Relaxed structures from a DFT study of interstitial H near the interface of pseudomorphic Si0.5Ge0.5 on Si(001)

They can include metastable forms and reference structures, such as a clean host or a free molecule. Learned potentials proposed many of the starting structures, and made any amorphous part.

A periodic cell (Ge60HSi180, net moment 1 μB), relaxed in r2SCAN:
241
Lattice="12.174 0 0 0 12.174 0 0 0 33.1968" pbc="T T T"
Ge 7.902 0.597 0.698
Si 11.582 1.82 0.683
Si 3.036 3.024 0.736
Si 6.666 4.265 0.677
Ge 10.338 5.473 0.674
Ge 1.826 6.673 0.722
Si 5.458 7.966 0.694
Ge 9.109 9.164 0.708
Ge 0.619 10.314 0.705
Si 4.26 11.574 0.731
Ge 0.016 0.022 2.115
Si 3.643 1.208 2.114
Ge 7.241 2.453 2.112
Ge 10.986 3.629 2.104
Si 2.403 4.818 2.115
Ge 6.063 6.107 2.054
Ge 9.775 7.318 2.132
Si 1.216 8.499 2.125
Si 4.883 9.763 2.098
Si 8.471 10.962 2.129
Si 1.853 0.616 3.515
Si 5.434 1.792 3.517
Ge 9.116 3.043 3.521
Si 0.615 4.26 3.521
Ge 4.218 5.477 3.499
Ge 7.886 6.727 3.521
Si 11.624 7.882 3.518
Ge 3.043 9.153 3.504
Si 6.671 10.364 3.509
Ge 10.308 11.558 3.507
Ge 1.211 2.429 4.939
Ge 4.848 3.619 4.938
Si 0.01 6.066 4.886
Si 3.627 7.309 4.891
Si 7.269 8.559 4.887
Ge 10.981 9.703 4.903
Si 2.456 11.005 4.902
Si 6.067 12.172 4.897
Ge 9.712 1.212 4.987
Ge 8.482 4.873 4.96
Si 7.837 0.617 6.319
Si 6.67 4.221 6.345
Ge 10.378 5.479 6.34
Ge 1.829 6.663 6.305
Ge 5.45 7.91 6.273
Ge 9.105 9.082 6.306
Ge 0.634 10.419 6.327
Si 4.254 11.598 6.274
Si 11.563 1.815 6.367
Si 3.024 3.057 6.358
Ge 3.646 1.218 7.736
Si 7.246 2.414 7.705
Si 10.975 3.626 7.711
Si 2.449 4.853 7.738
Ge 6.051 6.058 7.727
Si 9.705 7.28 7.746
Ge 1.191 8.525 7.729
Ge 4.838 9.778 7.693
Ge 8.529 10.975 7.697
Si 12.171 0.038 7.773
Si 5.471 1.866 9.139
Ge 9.114 3.014 9.06
Ge 0.612 4.24 9.14
Si 4.228 5.446 9.142
Si 7.884 6.709 9.085
Ge 6.688 10.368 9.138
Si 10.363 11.524 9.103
Si 1.81 0.621 9.151
Ge 11.514 7.905 9.17
Ge 3.022 9.155 9.171
Ge 9.698 1.148 10.503
Si 4.818 3.643 10.525
Ge 8.459 4.881 10.464
Si 0.034 6.077 10.545
Si 10.908 9.754 10.545
Si 2.394 11.002 10.528
Ge 6.092 0.06 10.564
Si 1.259 2.426 10.553
Ge 3.652 7.267 10.571
Ge 7.302 8.5 10.554
Ge 11.587 1.734 11.894
Ge 6.65 4.224 11.946
Ge 10.309 5.555 11.864
Si 9.117 9.187 11.947
Ge 0.579 10.369 11.928
Ge 4.205 11.602 11.944
Si 7.918 0.613 11.997
Si 3.041 3.044 11.951
Si 1.812 6.647 11.959
Si 5.484 7.888 11.96
Ge 10.584 3.538 13.115
Si 3.628 1.254 13.346
Si 2.5 4.876 13.343
Ge 1.228 8.496 13.334
Ge 4.885 9.73 13.333
Si 8.549 10.98 13.347
Si 7.281 2.407 13.361
Ge 6.077 6.09 13.401
Ge 9.693 7.355 13.366
Si 12.143 12.148 13.389
H 11.853 3.955 14.143
Ge 1.819 0.613 14.735
Ge 5.447 1.825 14.777
Si 9.01 3.034 14.795
Si 4.248 5.469 14.8
Si 7.917 6.675 14.785
Ge 11.554 7.958 14.791
Ge 3.07 9.084 14.792
Ge 6.73 10.381 14.765
Si 10.344 11.553 14.752
Si 0.939 4.374 14.987
Si 6.086 0.007 16.192
Ge 9.735 1.214 16.159
Si 4.874 3.674 16.179
Si 8.524 4.88 16.163
Si 3.665 7.262 16.198
Ge 7.322 8.501 16.19
Si 10.948 9.789 16.187
Ge 2.447 10.956 16.201
Ge 1.276 2.425 16.254
Ge 0.031 6.138 16.253
Si 6.704 4.272 17.538
Si 7.895 0.605 17.564
Si 11.557 1.84 17.583
Si 3.121 3.052 17.611
Si 10.328 5.457 17.565
Si 1.877 6.731 17.62
Si 5.466 7.9 17.568
Si 9.161 9.144 17.57
Si 0.587 10.361 17.571
Si 4.296 11.574 17.578
Si 0.003 0.012 18.932
Si 7.31 2.446 18.912
Si 10.953 3.657 18.94
Si 2.457 4.875 18.949
Si 6.096 6.084 18.924
Si 9.754 7.305 18.918
Si 4.877 9.736 18.927
Si 8.525 10.961 18.926
Si 3.692 1.215 18.956
Si 1.228 8.553 18.95
Si 1.838 0.618 20.288
Si 5.507 1.832 20.306
Si 9.127 3.045 20.29
Si 0.617 4.266 20.29
Si 4.28 5.482 20.303
Si 7.924 6.701 20.28
Si 11.575 7.911 20.29
Si 3.055 9.154 20.303
Si 6.704 10.345 20.288
Si 10.349 11.574 20.289
Si 1.224 2.439 21.648
Si 8.527 4.876 21.646
Si 7.313 8.521 21.649
Si 10.959 9.742 21.643
Si 9.74 1.221 21.653
Si 4.883 3.656 21.66
Si 0.009 6.089 21.653
Si 3.661 7.314 21.65
Si 2.444 10.973 21.657
Si 6.104 12.173 21.653
Si 7.923 0.607 23.017
Si 11.57 1.83 23.007
Si 3.049 3.049 23.008
Si 6.707 4.268 23.015
Si 10.353 5.481 23.007
Si 1.835 6.7 23.008
Si 5.486 7.918 23.009
Si 9.137 9.132 23.009
Si 0.611 10.353 23.004
Si 4.272 11.577 23.011
Si 0.001 0.003 24.367
Si 3.657 1.226 24.371
Si 7.311 2.437 24.37
Si 10.96 3.655 24.368
Si 2.439 4.874 24.368
Si 6.092 6.092 24.372
Si 9.744 7.306 24.368
Si 1.219 8.527 24.366
Si 4.875 9.745 24.366
Si 8.528 10.955 24.373
Si 1.828 0.615 25.724
Si 5.483 1.832 25.728
Si 9.136 3.044 25.73
Si 0.611 4.268 25.727
Si 4.264 5.48 25.728
Si 7.918 6.698 25.73
Si 11.568 7.918 25.728
Si 3.046 9.135 25.722
Si 6.698 10.349 25.728
Si 10.351 11.567 25.731
Si 6.087 0.002 27.084
Si 9.741 1.219 27.091
Si 1.219 2.441 27.084
Si 4.873 3.654 27.088
Si 8.523 4.869 27.089
Si 0 6.092 27.089
Si 3.649 7.307 27.081
Si 7.304 8.522 27.088
Si 10.957 9.741 27.091
Si 2.436 10.961 27.08
Si 7.909 0.61 28.445
Si 11.57 1.83 28.446
Si 3.045 3.048 28.444
Si 6.697 4.259 28.45
Si 10.348 5.479 28.448
Si 1.826 6.703 28.447
Si 5.475 7.909 28.44
Si 9.127 9.134 28.449
Si 0.613 10.355 28.441
Si 4.259 11.568 28.44
Si 0.009 0.005 29.805
Si 3.648 1.219 29.802
Si 7.297 2.429 29.812
Si 10.958 3.652 29.808
Si 2.437 4.876 29.805
Si 6.078 6.084 29.804
Si 9.728 7.304 29.805
Si 1.216 8.533 29.803
Si 4.865 9.736 29.792
Si 8.516 10.962 29.808
Si 1.833 0.608 31.175
Si 5.462 1.828 31.171
Si 9.128 3.038 31.163
Si 0.617 4.256 31.162
Si 4.257 5.481 31.176
Si 7.896 6.697 31.164
Si 11.558 7.92 31.152
Si 3.046 9.135 31.162
Si 6.681 10.35 31.157
Si 10.352 11.575 31.154
Si 9.761 1.221 32.524
Si 1.23 2.435 32.536
Si 4.84 3.647 32.541
Si 8.481 4.855 32.509
Si 0.001 6.092 32.492
Si 3.663 7.319 32.526
Si 7.273 8.524 32.517
Si 10.949 9.748 32.502
Si 2.467 10.958 32.532
Si 6.051 12.165 32.519

A periodic cell (Ge60HSi180, charge +1), relaxed in r2SCAN:
241
Lattice="12.174 0 0 0 12.174 0 0 0 33.1968" pbc="T T T"
Ge 7.914 0.598 0.693
Si 11.595 1.821 0.678
Si 3.05 3.026 0.732
Si 6.679 4.268 0.675
Ge 10.35 5.474 0.671
Ge 1.838 6.674 0.719
Si 5.47 7.967 0.692
Ge 9.121 9.165 0.705
Ge 0.631 10.315 0.701
Si 4.272 11.574 0.728
Ge 0.03 0.025 2.109
Si 3.659 1.212 2.11
Ge 7.255 2.454 2.108
Ge 11.001 3.632 2.099
Si 2.419 4.82 2.111
Ge 6.079 6.112 2.053
Ge 9.79 7.32 2.129
Si 1.23 8.502 2.12
Si 4.897 9.766 2.096
Si 8.485 10.965 2.124
Si 1.868 0.621 3.508
Si 5.45 1.795 3.514
Ge 9.132 3.046 3.516
Si 0.63 4.263 3.516
Ge 4.234 5.48 3.495
Ge 7.903 6.735 3.521
Si 11.639 7.886 3.514
Ge 3.056 9.157 3.501
Si 6.686 10.369 3.506
Ge 10.322 11.563 3.501
Si 6.085 0.003 4.896
Ge 1.229 2.433 4.934
Ge 4.867 3.623 4.934
Si 0.028 6.071 4.881
Si 3.644 7.312 4.886
Si 7.289 8.569 4.887
Ge 10.997 9.71 4.895
Si 2.473 11.013 4.895
Ge 9.728 1.217 4.982
Ge 8.498 4.877 4.953
Si 7.855 0.622 6.318
Si 6.689 4.225 6.342
Ge 10.394 5.486 6.331
Ge 1.848 6.664 6.302
Ge 5.466 7.92 6.266
Ge 9.125 9.102 6.307
Ge 0.648 10.435 6.316
Si 4.27 11.604 6.271
Si 11.581 1.819 6.36
Si 3.042 3.059 6.354
Ge 3.663 1.223 7.735
Si 7.264 2.418 7.705
Si 10.996 3.634 7.702
Si 2.473 4.854 7.735
Ge 6.061 6.065 7.716
Si 9.721 7.289 7.735
Ge 1.221 8.543 7.708
Ge 4.855 9.784 7.689
Ge 8.554 10.995 7.712
Si 0.014 0.048 7.774
Si 1.828 0.622 9.149
Si 5.49 1.869 9.137
Ge 9.141 3.016 9.054
Ge 0.634 4.229 9.133
Si 4.251 5.447 9.142
Si 7.892 6.731 9.07
Ge 11.534 7.94 9.138
Ge 6.701 10.38 9.134
Si 10.386 11.559 9.126
Ge 3.041 9.158 9.168
Ge 8.444 4.88 10.434
Ge 9.725 1.187 10.54
Si 4.845 3.644 10.527
Si 0.103 6.112 10.495
Ge 7.309 8.512 10.55
Si 10.922 9.767 10.543
Si 2.414 11.002 10.527
Ge 6.108 0.067 10.564
Si 1.289 2.423 10.561
Ge 3.67 7.268 10.568
Ge 10.272 5.811 11.691
Ge 11.635 1.733 11.929
Si 9.114 9.228 11.938
Ge 0.603 10.345 11.923
Ge 4.224 11.602 11.945
Si 7.931 0.626 12
Si 3.071 3.042 11.955
Ge 6.668 4.231 11.96
Si 1.842 6.639 11.968
Si 5.495 7.892 11.958
H 10.517 4.55 12.696
Ge 1.238 8.481 13.335
Ge 4.895 9.729 13.334
Si 3.661 1.252 13.351
Si 7.337 2.423 13.368
Si 2.455 4.841 13.351
Ge 6.058 6.088 13.403
Ge 9.675 7.421 13.389
Si 8.556 11.001 13.358
Si 0.008 12.113 13.392
Ge 11.068 3.341 13.639
Ge 1.847 0.603 14.743
Ge 5.49 1.828 14.775
Si 9.059 3.007 14.847
Si 0.711 4.274 14.816
Si 4.225 5.45 14.793
Si 7.904 6.655 14.786
Ge 11.569 7.945 14.8
Ge 3.078 9.075 14.791
Ge 6.739 10.373 14.768
Si 10.364 11.543 14.756
Ge 9.729 1.167 16.204
Ge 1.252 2.433 16.222
Si 4.876 3.667 16.175
Si 8.528 4.866 16.176
Ge 0.012 6.071 16.206
Si 3.664 7.247 16.194
Ge 7.324 8.489 16.192
Si 10.952 9.775 16.191
Ge 2.454 10.94 16.204
Si 6.091 12.17 16.194
Si 6.699 4.264 17.54
Si 7.882 0.576 17.59
Si 11.566 1.821 17.591
Si 3.105 3.047 17.589
Si 10.33 5.45 17.572
Si 1.859 6.694 17.586
Si 5.465 7.885 17.567
Si 9.162 9.131 17.572
Si 0.591 10.347 17.572
Si 4.298 11.562 17.578
Si 3.679 1.208 18.938
Si 7.305 2.435 18.915
Si 10.953 3.642 18.941
Si 2.454 4.863 18.94
Si 6.097 6.075 18.927
Si 9.755 7.295 18.923
Si 1.221 8.521 18.927
Si 4.879 9.722 18.925
Si 8.522 10.936 18.941
Si 0.005 12.169 18.939
Si 1.839 0.605 20.287
Si 5.495 1.825 20.297
Si 9.126 3.034 20.291
Si 0.617 4.253 20.287
Si 4.277 5.471 20.298
Si 7.924 6.69 20.283
Si 11.577 7.898 20.289
Si 3.048 9.13 20.285
Si 6.699 10.325 20.296
Si 10.35 11.56 20.293
Si 1.225 2.428 21.647
Si 8.528 4.865 21.647
Si 3.661 7.303 21.646
Si 10.963 9.729 21.645
Si 2.444 10.953 21.649
Si 6.099 12.164 21.647
Si 9.74 1.21 21.652
Si 4.88 3.647 21.657
Si 0.012 6.077 21.651
Si 7.313 8.507 21.655
Si 7.919 0.598 23.012
Si 11.571 1.821 23.005
Si 3.049 3.039 23.008
Si 6.706 4.258 23.012
Si 10.356 5.471 23.006
Si 1.837 6.691 23.007
Si 5.485 7.906 23.01
Si 9.14 9.121 23.009
Si 0.614 10.343 23.004
Si 4.27 11.562 23.006
Si 3.659 1.214 24.365
Si 7.313 2.428 24.367
Si 10.964 3.647 24.367
Si 2.443 4.865 24.367
Si 6.094 6.082 24.371
Si 9.749 7.296 24.368
Si 1.224 8.518 24.364
Si 4.878 9.735 24.364
Si 8.53 10.947 24.369
Si 0.005 12.169 24.365
Si 1.832 0.608 25.722
Si 5.485 1.822 25.723
Si 9.139 3.037 25.727
Si 0.615 4.261 25.725
Si 4.268 5.472 25.727
Si 7.922 6.69 25.728
Si 11.573 7.91 25.727
Si 3.05 9.128 25.721
Si 6.702 10.341 25.725
Si 10.354 11.561 25.727
Si 9.747 1.213 27.089
Si 1.226 2.436 27.083
Si 4.879 3.646 27.085
Si 8.529 4.862 27.087
Si 0.007 6.086 27.088
Si 3.656 7.301 27.08
Si 7.311 8.516 27.085
Si 10.963 9.736 27.088
Si 2.442 10.956 27.078
Si 6.093 12.169 27.081
Si 7.915 0.606 28.442
Si 11.576 1.825 28.443
Si 3.052 3.043 28.443
Si 6.703 4.253 28.447
Si 10.354 5.475 28.446
Si 1.833 6.698 28.445
Si 5.482 7.904 28.437
Si 9.133 9.13 28.446
Si 0.619 10.351 28.439
Si 4.266 11.564 28.438
Si 0.019 0.002 29.802
Si 3.657 1.216 29.8
Si 7.306 2.426 29.809
Si 10.967 3.649 29.805
Si 2.447 4.872 29.802
Si 6.087 6.08 29.8
Si 9.737 7.301 29.803
Si 1.225 8.53 29.8
Si 4.875 9.733 29.789
Si 8.525 10.959 29.805
Si 11.568 7.918 31.149
Si 1.843 0.606 31.172
Si 5.472 1.827 31.168
Si 9.138 3.037 31.159
Si 0.627 4.255 31.159
Si 4.267 5.479 31.172
Si 7.906 6.695 31.161
Si 3.056 9.133 31.159
Si 6.691 10.348 31.154
Si 10.362 11.573 31.15
Si 9.773 1.221 32.52
Si 1.243 2.435 32.533
Si 4.854 3.648 32.539
Si 8.493 4.855 32.506
Si 0.013 6.091 32.489
Si 3.675 7.318 32.523
Si 7.285 8.523 32.514
Si 10.96 9.747 32.498
Si 2.478 10.958 32.529
Si 6.062 12.164 32.515

A periodic cell (Ge60HSi180, charge +1), relaxed in r2SCAN:
241
Lattice="12.174 0 0 0 12.174 0 0 0 33.1968" pbc="T T T"
Ge 7.907 0.604 0.695
Si 11.588 1.826 0.68
Si 3.042 3.031 0.735
Si 6.673 4.272 0.675
Ge 10.344 5.48 0.673
Ge 1.832 6.679 0.72
Si 5.463 7.971 0.693
Ge 9.114 9.17 0.705
Ge 0.625 10.319 0.702
Si 4.265 11.579 0.729
Ge 0.022 0.03 2.112
Si 3.648 1.216 2.113
Ge 7.248 2.463 2.111
Ge 10.994 3.639 2.103
Si 2.41 4.827 2.114
Ge 6.069 6.117 2.054
Ge 9.782 7.328 2.132
Si 1.222 8.507 2.124
Si 4.888 9.771 2.098
Si 8.475 10.971 2.127
Si 1.858 0.627 3.513
Si 5.44 1.806 3.513
Ge 9.126 3.055 3.52
Si 0.624 4.272 3.522
Ge 4.226 5.489 3.5
Ge 7.895 6.739 3.522
Si 11.632 7.894 3.519
Ge 3.051 9.163 3.506
Si 6.677 10.376 3.509
Ge 10.315 11.569 3.502
Si 6.073 0.016 4.896
Ge 1.219 2.442 4.941
Ge 4.855 3.634 4.939
Si 0.017 6.082 4.889
Si 3.637 7.323 4.897
Si 7.277 8.576 4.89
Ge 10.985 9.719 4.904
Si 2.458 11.019 4.902
Ge 9.722 1.225 4.985
Ge 8.492 4.889 4.961
Si 7.848 0.63 6.315
Si 6.681 4.235 6.342
Ge 10.389 5.494 6.344
Ge 1.84 6.678 6.309
Ge 5.466 7.923 6.279
Ge 9.114 9.101 6.311
Ge 0.639 10.437 6.33
Si 4.258 11.619 6.27
Si 11.571 1.831 6.367
Si 3.032 3.071 6.36
Ge 3.646 1.235 7.746
Si 7.262 2.431 7.703
Si 10.985 3.644 7.721
Si 2.458 4.87 7.744
Ge 6.069 6.073 7.735
Ge 1.196 8.546 7.733
Ge 4.846 9.804 7.689
Ge 8.533 10.999 7.71
Si 0.001 0.06 7.783
Si 9.715 7.301 7.754
Si 5.491 1.872 9.126
Ge 9.125 3.027 9.065
Ge 0.626 4.253 9.148
Si 4.247 5.457 9.138
Si 7.908 6.71 9.102
Ge 6.691 10.383 9.143
Si 10.367 11.553 9.116
Si 1.809 0.648 9.166
Ge 11.527 7.923 9.178
Ge 3.036 9.18 9.162
Ge 9.717 1.182 10.525
Si 4.838 3.646 10.514
Ge 8.495 4.89 10.492
Si 2.392 11.023 10.536
Ge 6.089 0.077 10.576
Si 1.248 2.452 10.59
Si 0.034 6.096 10.556
Ge 3.67 7.297 10.556
Ge 7.311 8.514 10.554
Si 10.91 9.781 10.551
Ge 11.556 1.829 11.947
Si 3.066 3.087 11.946
Ge 6.665 4.23 11.938
Ge 10.343 5.533 11.912
Si 1.833 6.695 11.935
Si 9.12 9.205 11.946
Ge 0.578 10.407 11.937
Si 7.926 0.628 11.994
Si 5.495 7.899 11.956
Ge 4.199 11.625 11.955
Si 2.51 4.939 13.314
Ge 1.214 8.52 13.334
Ge 4.882 9.743 13.336
Si 12.152 0.031 13.402
Si 3.62 1.291 13.368
Si 7.316 2.432 13.366
Ge 10.85 3.689 13.359
Ge 6.076 6.095 13.399
Ge 9.693 7.372 13.355
Si 8.552 10.995 13.351
H 1.148 2.7 13.623
Si 0.757 3.939 14.488
Si 10.364 11.533 14.748
Ge 1.833 0.602 14.782
Ge 5.477 1.822 14.766
Si 9.072 3.056 14.783
Si 4.249 5.469 14.791
Si 7.926 6.661 14.779
Ge 11.569 7.883 14.789
Ge 3.075 9.059 14.785
Ge 6.737 10.375 14.764
Ge 0.04 5.947 16.128
Si 6.085 -0.001 16.19
Ge 9.731 1.206 16.154
Si 4.866 3.665 16.169
Si 8.507 4.86 16.173
Si 3.67 7.246 16.201
Ge 7.318 8.488 16.183
Si 10.955 9.75 16.18
Ge 2.454 10.923 16.203
Ge 1.238 2.432 16.289
Si 6.688 4.259 17.537
Si 10.345 5.422 17.533
Si 1.85 6.641 17.547
Si 7.897 0.588 17.558
Si 11.543 1.808 17.601
Si 3.107 3.047 17.604
Si 5.469 7.886 17.569
Si 9.165 9.118 17.559
Si 0.592 10.32 17.561
Si 4.298 11.553 17.574
Si 3.679 1.198 18.937
Si 7.3 2.43 18.907
Si 10.936 3.636 18.944
Si 6.092 6.07 18.926
Si 9.764 7.278 18.9
Si 1.208 8.485 18.901
Si 4.88 9.721 18.925
Si 8.523 10.94 18.919
Si 12.171 12.15 18.932
Si 2.46 4.862 18.951
Si 1.836 0.59 20.277
Si 5.497 1.81 20.292
Si 9.116 3.024 20.291
Si 0.614 4.239 20.279
Si 4.281 5.468 20.305
Si 7.932 6.675 20.267
Si 11.577 7.875 20.277
Si 3.044 9.106 20.265
Si 6.708 10.321 20.285
Si 10.348 11.541 20.286
Si 9.737 1.198 21.645
Si 1.221 2.415 21.64
Si 8.522 4.857 21.646
Si 0.009 6.061 21.647
Si 3.66 7.298 21.647
Si 7.319 8.499 21.641
Si 10.96 9.712 21.637
Si 2.436 10.934 21.633
Si 6.101 12.153 21.644
Si 4.881 3.635 21.653
Si 7.92 0.587 23.01
Si 11.569 1.809 22.999
Si 3.048 3.027 23
Si 6.703 4.249 23.011
Si 10.354 5.459 23.003
Si 1.835 6.681 23.003
Si 5.49 7.901 23.002
Si 9.14 9.108 23.004
Si 0.613 10.329 22.996
Si 4.268 11.546 22.993
Si 3.655 1.2 24.355
Si 7.312 2.42 24.364
Si 10.961 3.635 24.363
Si 2.44 4.855 24.362
Si 6.09 6.076 24.366
Si 9.746 7.286 24.366
Si 1.22 8.508 24.361
Si 4.878 9.727 24.36
Si 8.529 10.936 24.366
Si 0.002 12.158 24.358
Si 1.83 0.599 25.716
Si 5.482 1.812 25.716
Si 9.138 3.029 25.725
Si 0.613 4.252 25.721
Si 4.264 5.466 25.723
Si 7.919 6.683 25.725
Si 11.571 7.903 25.725
Si 3.049 9.12 25.716
Si 6.701 10.335 25.723
Si 10.353 11.552 25.724
Si 9.744 1.206 27.086
Si 1.222 2.428 27.078
Si 4.874 3.639 27.079
Si 8.525 4.856 27.084
Si 0.003 6.079 27.084
Si 3.651 7.295 27.077
Si 7.307 8.51 27.082
Si 10.96 9.73 27.086
Si 2.439 10.949 27.074
Si 6.09 12.164 27.078
Si 7.912 0.603 28.441
Si 11.574 1.822 28.441
Si 3.048 3.04 28.44
Si 6.699 4.248 28.443
Si 10.35 5.472 28.444
Si 1.829 6.695 28.443
Si 5.478 7.901 28.435
Si 9.13 9.127 28.445
Si 0.616 10.348 28.437
Si 4.262 11.56 28.436
Si 0.014 0 29.801
Si 3.652 1.213 29.798
Si 7.301 2.424 29.808
Si 10.962 3.647 29.803
Si 2.442 4.869 29.8
Si 6.081 6.076 29.798
Si 9.732 7.299 29.801
Si 1.22 8.527 29.799
Si 4.87 9.73 29.788
Si 8.52 10.957 29.804
Si 11.562 7.92 31.148
Si 1.839 0.607 31.172
Si 5.467 1.827 31.168
Si 9.133 3.038 31.159
Si 0.622 4.255 31.158
Si 4.262 5.479 31.172
Si 7.9 6.695 31.159
Si 3.051 9.133 31.158
Si 6.686 10.349 31.154
Si 10.357 11.574 31.151
Si 9.766 1.224 32.521
Si 1.236 2.438 32.534
Si 4.846 3.649 32.539
Si 8.486 4.857 32.507
Si 0.006 6.093 32.488
Si 3.668 7.32 32.523
Si 7.277 8.524 32.513
Si 10.954 9.749 32.499
Si 2.472 10.959 32.529
Si 6.055 12.167 32.516
